Relaxed point defects in KTaO3 (Pm-3m)

Each is one defect in a periodic cell, named by the atoms that it adds and removes. Nearby atoms may have rearranged, and its site needn't be the most stable one. Unless it was free, the lattice is the bulk crystal's, which may come from another functional.

One interstitial O atom (K12O37Ta12, charge -2), loosely relaxed in r2SCAN:
61
Lattice="3.9901 7.9803 3.9901 3.9901 3.9901 -7.9803 -3.9901 7.9803 -3.9901" pbc="T T T"
O 1.992 11.969 -9.955
O 2.046 7.95 -9.922
O 0 9.977 -9.945
O 2.008 15.99 -9.881
K 0.187 7.981 -8.071
O 1.997 5.988 -7.95
O 2.007 9.964 -7.956
O 1.997 13.968 -7.951
K 3.995 15.974 -7.968
K 0 11.96 -7.934
O -0.018 6.09 -5.961
O 2.037 7.982 -5.96
O -0.014 9.884 -5.957
Ta 1.999 9.979 -5.995
O 3.99 9.977 -5.955
O 1.983 11.943 -6.024
O 5.944 11.972 -5.95
O 0.006 13.959 -5.968
O 4.004 13.96 -5.975
Ta 1.983 5.993 -5.944
O 3.977 5.992 -5.936
Ta -1.99 9.648 -5.942
Ta 5.983 9.973 -5.92
Ta 1.996 13.964 -5.929
O 1.999 15.964 -5.944
O -1.984 7.977 -4.872
O 1.996 2.176 -3.992
K 0 3.992 -3.963
O 1.99 5.972 -3.968
O 2.004 10.001 -3.979
O 5.976 9.986 -3.955
K -0.002 11.972 -3.963
O 2.002 13.788 -4.016
K 3.987 7.978 -3.937
O -2.001 10.15 -3.905
K 3.974 11.988 -3.941
K 0.203 7.992 -3.842
K 7.796 11.97 -3.843
O 1.987 15.963 -3.055
O 1.996 3.994 -1.961
Ta 1.999 5.898 -1.95
Ta -1.982 5.991 -2.044
O -0.003 5.987 -1.959
O 1.996 7.983 -1.966
Ta -1.995 9.979 -1.994
O -0.004 9.987 -1.953
O 3.995 9.976 -1.973
Ta 1.992 10.064 -1.986
O 1.996 11.97 -1.971
O 5.936 12.002 -1.99
O 0.013 14.057 -1.966
Ta 1.99 14.291 -1.982
Ta 5.973 9.969 -1.889
K 3.787 7.972 -0.089
K 0.022 3.972 0.007
O 1.986 5.966 0.048
K 0.007 7.984 0.002
O 2.001 9.989 0.037
O 1.995 13.79 0.062
O 4.01 9.872 2.027
Ta 2.008 9.968 2.008
